Relaxed structures: Fm-3m HfN(100) on I41md NbAs(001)

9 cells of HfN(100) on 8 of NbAs(001), with [01-1] along [1-10]; the film is strained by +2.0% and +2.0% in the plane and −0.4% along its normal. The learned potential PET-MAD placed the film on the substrate, for up to three pairs of terminations. DFT then relaxed up to 6 Å on each side of the interface, with the rest of the substrate held and the rest of the film rigid, and the same atoms of each slab alone.

The interface (32 As, 54 Hf, 54 N and 32 Nb atoms), relaxed in r2SCAN+rVV10:
172
Lattice="6.9071 6.9071 0 -6.9071 6.9071 0 0 0 38.4" pbc="T T F"
As -1.729 5.173 7.522
As 1.724 5.173 7.522
As -5.183 8.627 7.522
As -1.729 8.627 7.522
As 1.724 8.627 7.522
As 5.178 8.627 7.522
As -1.729 12.08 7.522
As 1.724 12.08 7.522
Nb 0 3.447 8.446
Nb -3.453 6.901 8.446
Nb 0 6.901 8.446
Nb 3.454 6.901 8.446
Nb -3.453 10.354 8.446
Nb 0 10.354 8.446
Nb 3.454 10.354 8.446
Nb 0 13.808 8.446
As 0.001 1.72 10.445
As -3.453 5.173 10.445
As 0.001 5.173 10.445
As 3.454 5.173 10.445
As -3.453 8.627 10.445
As 0.001 8.627 10.445
As 3.454 8.627 10.445
As 0.001 12.08 10.445
Nb -1.725 3.448 11.418
Nb 1.728 3.448 11.418
Nb -5.179 6.902 11.418
Nb -1.725 6.902 11.418
Nb 1.728 6.902 11.418
Nb 5.182 6.902 11.418
Nb -1.725 10.355 11.418
Nb 1.728 10.355 11.418
As 0.005 0.012 13.384
As 0.005 3.432 13.384
As -3.448 3.468 13.365
As -3.453 6.919 13.384
As -0.001 6.883 13.365
As 3.459 6.883 13.365
As -3.453 10.339 13.384
As -0.001 10.375 13.365
Nb 1.73 5.13 14.328
Nb -5.177 5.221 14.328
Nb -1.724 5.175 14.344
Nb -1.723 8.629 14.341
Nb 1.73 8.629 14.266
Nb 5.182 8.629 14.341
Nb -1.724 12.083 14.344
Nb -5.177 8.629 14.405
As 1.737 6.856 16.229
As 1.737 10.404 16.229
As -1.656 3.428 16.323
As -1.781 6.921 16.325
As 5.252 6.924 16.323
As -1.78 10.338 16.325
As 1.734 3.456 16.425
As -5.173 6.895 16.426
Nb 0.092 8.629 16.885
Nb 3.374 8.629 16.909
Nb -3.416 5.051 17.168
Nb -0.019 5.305 17.17
Nb 3.49 5.301 17.165
Nb -0.019 11.954 17.174
Nb -0.054 1.723 17.357
Nb -3.378 8.63 17.351
Hf 1.769 6.369 19.456
N 1.776 8.633 19.545
Hf 1.769 10.898 19.458
N -0.494 1.727 19.63
N -2.823 4.067 19.647
Hf -2.814 6.346 19.638
N -0.541 6.286 19.634
N 4.084 6.293 19.648
N -2.874 8.634 19.626
Hf -0.59 8.634 19.567
Hf 4.129 8.634 19.568
Hf -2.814 10.921 19.638
N -0.541 10.981 19.634
Hf -0.537 4.008 19.654
Hf -5.137 8.634 19.747
Hf -0.536 13.26 19.655
N 1.763 3.958 19.848
N -5.144 6.402 19.849
N -2.82 6.324 21.849
N 1.771 6.356 21.764
N -0.524 8.634 21.799
N 4.069 8.634 21.805
N -2.82 10.944 21.849
N 1.771 10.912 21.765
Hf -0.536 1.727 21.894
Hf -2.884 4.034 21.888
N -0.543 4.038 21.857
Hf 1.778 4.096 21.922
Hf -5.13 6.265 21.922
Hf -0.481 6.328 21.885
Hf 4.023 6.327 21.888
N -5.132 8.634 21.918
Hf -2.829 8.634 21.89
Hf 1.774 8.633 21.868
Hf -0.481 10.94 21.885
N -0.543 13.23 21.857
N -0.531 1.727 24.135
N -2.82 4.026 24.126
Hf -0.53 4.034 24.107
Hf -2.828 6.328 24.106
N -0.538 6.334 24.124
Hf 1.774 6.34 24.104
N 4.087 6.335 24.126
Hf -5.132 8.634 24.116
N -2.828 8.634 24.132
Hf -0.519 8.634 24.09
N 1.773 8.634 24.116
Hf 4.066 8.634 24.093
Hf -2.828 10.94 24.106
N -0.538 10.934 24.124
Hf 1.774 10.928 24.104
Hf -0.53 13.234 24.106
N 1.774 4.016 24.155
N -5.133 6.345 24.156
Hf -0.527 1.727 26.343
Hf -2.829 4.029 26.343
N -0.527 4.029 26.343
Hf 1.775 4.029 26.343
Hf -5.132 6.332 26.343
N -2.829 6.332 26.343
Hf -0.527 6.332 26.343
N 1.775 6.332 26.343
Hf 4.078 6.332 26.343
N -5.132 8.634 26.343
Hf -2.829 8.634 26.343
N -0.527 8.634 26.343
Hf 1.775 8.634 26.343
N 4.078 8.634 26.343
N -2.829 10.936 26.343
Hf -0.527 10.936 26.343
N 1.775 10.936 26.343
N -0.527 13.239 26.343
N -0.525 1.726 28.609
N -2.827 4.029 28.609
Hf -0.525 4.029 28.582
N 1.777 4.029 28.609
N -5.13 6.331 28.609
Hf -2.827 6.332 28.582
N -0.525 6.331 28.609
Hf 1.777 6.332 28.582
N 4.08 6.331 28.609
Hf -5.13 8.634 28.582
N -2.827 8.633 28.609
Hf -0.525 8.634 28.582
N 1.777 8.633 28.609
Hf 4.08 8.634 28.582
Hf -2.827 10.937 28.582
N -0.525 10.936 28.609
Hf 1.777 10.937 28.582
Hf -0.525 13.239 28.582
Hf -0.524 1.727 30.727
Hf -2.826 4.029 30.727
Hf 1.779 4.029 30.727
Hf -5.128 6.332 30.727
Hf -0.524 6.332 30.727
Hf 4.081 6.332 30.727
Hf -2.826 8.634 30.727
Hf 1.779 8.634 30.727
Hf -0.524 10.936 30.727
N -0.524 4.029 30.909
N -2.826 6.331 30.909
N 1.778 6.331 30.909
N -5.129 8.634 30.909
N -0.524 8.634 30.909
N 4.081 8.634 30.909
N -2.826 10.936 30.909
N 1.778 10.936 30.909
N -0.524 13.238 30.909

The strained slab of Fm-3m HfN(100) alone (54 Hf and 54 N atoms), relaxed in r2SCAN+rVV10:
108
Lattice="6.9071 6.9071 0 -6.9071 6.9071 0 0 0 25.6" pbc="T T F"
N -0.479 1.735 7.171
N -2.781 4.037 7.171
N 1.823 4.037 7.171
N -5.084 6.339 7.171
N -0.479 6.339 7.171
N 4.126 6.339 7.171
N -2.781 8.642 7.171
N 1.823 8.642 7.171
N -0.479 10.944 7.171
Hf -0.479 4.037 7.337
Hf -2.781 6.339 7.337
Hf 1.824 6.339 7.337
Hf -5.084 8.641 7.337
Hf -0.479 8.641 7.337
Hf 4.126 8.642 7.337
Hf -2.781 10.944 7.337
Hf 1.824 10.944 7.337
Hf -0.479 13.246 7.337
N -0.479 4.037 9.412
N -2.781 6.339 9.412
N 1.823 6.339 9.412
N -5.084 8.642 9.412
N -0.479 8.642 9.412
N 4.126 8.642 9.412
N -2.781 10.944 9.412
N 1.823 10.944 9.412
N -0.479 13.247 9.412
Hf -0.479 1.734 9.513
Hf -2.781 4.038 9.513
Hf 1.824 4.037 9.513
Hf -5.083 6.339 9.513
Hf -0.479 6.339 9.513
Hf 4.126 6.339 9.513
Hf -2.781 8.642 9.513
Hf 1.824 8.642 9.513
Hf -0.479 10.945 9.513
Hf -0.479 4.037 11.649
Hf -2.781 6.34 11.649
Hf 1.824 6.34 11.649
Hf -5.084 8.642 11.649
Hf -0.479 8.642 11.649
Hf 4.126 8.642 11.649
Hf -2.781 10.944 11.649
Hf 1.824 10.944 11.649
Hf -0.479 13.247 11.649
N -0.479 1.735 11.743
N -2.781 4.037 11.743
N 1.823 4.037 11.743
N -5.084 6.34 11.743
N -0.479 6.34 11.743
N 4.126 6.34 11.743
N -2.781 8.642 11.743
N 1.823 8.642 11.743
N -0.479 10.945 11.743
Hf -0.479 1.735 13.917
Hf -2.781 4.037 13.917
N -0.479 4.037 13.917
Hf 1.824 4.037 13.917
Hf -5.083 6.34 13.917
N -2.781 6.34 13.917
Hf -0.479 6.34 13.917
N 1.824 6.34 13.917
Hf 4.126 6.34 13.917
N -5.083 8.642 13.917
Hf -2.781 8.642 13.917
N -0.479 8.642 13.917
Hf 1.824 8.642 13.917
N 4.126 8.642 13.917
N -2.781 10.945 13.917
Hf -0.479 10.945 13.917
N 1.824 10.945 13.917
N -0.479 13.247 13.917
N -0.477 1.734 16.182
N -2.779 4.037 16.182
Hf -0.477 4.038 16.155
N 1.826 4.037 16.182
N -5.081 6.339 16.182
Hf -2.779 6.34 16.155
N -0.477 6.339 16.182
Hf 1.825 6.34 16.155
N 4.128 6.339 16.182
Hf -5.082 8.642 16.155
N -2.779 8.642 16.182
Hf -0.477 8.642 16.155
N 1.826 8.642 16.182
Hf 4.128 8.643 16.155
Hf -2.779 10.945 16.155
N -0.477 10.944 16.182
Hf 1.825 10.945 16.155
Hf -0.477 13.247 16.155
Hf -0.475 1.735 18.3
Hf -2.778 4.037 18.3
Hf 1.827 4.037 18.3
Hf -5.08 6.34 18.3
Hf -0.475 6.34 18.3
Hf 4.129 6.34 18.3
Hf -2.778 8.642 18.3
Hf 1.827 8.642 18.3
Hf -0.475 10.945 18.3
N -0.476 4.037 18.482
N -2.778 6.34 18.482
N 1.827 6.34 18.482
N -5.08 8.642 18.482
N -0.476 8.642 18.482
N 4.129 8.642 18.482
N -2.778 10.944 18.482
N 1.827 10.944 18.482
N -0.476 13.247 18.482
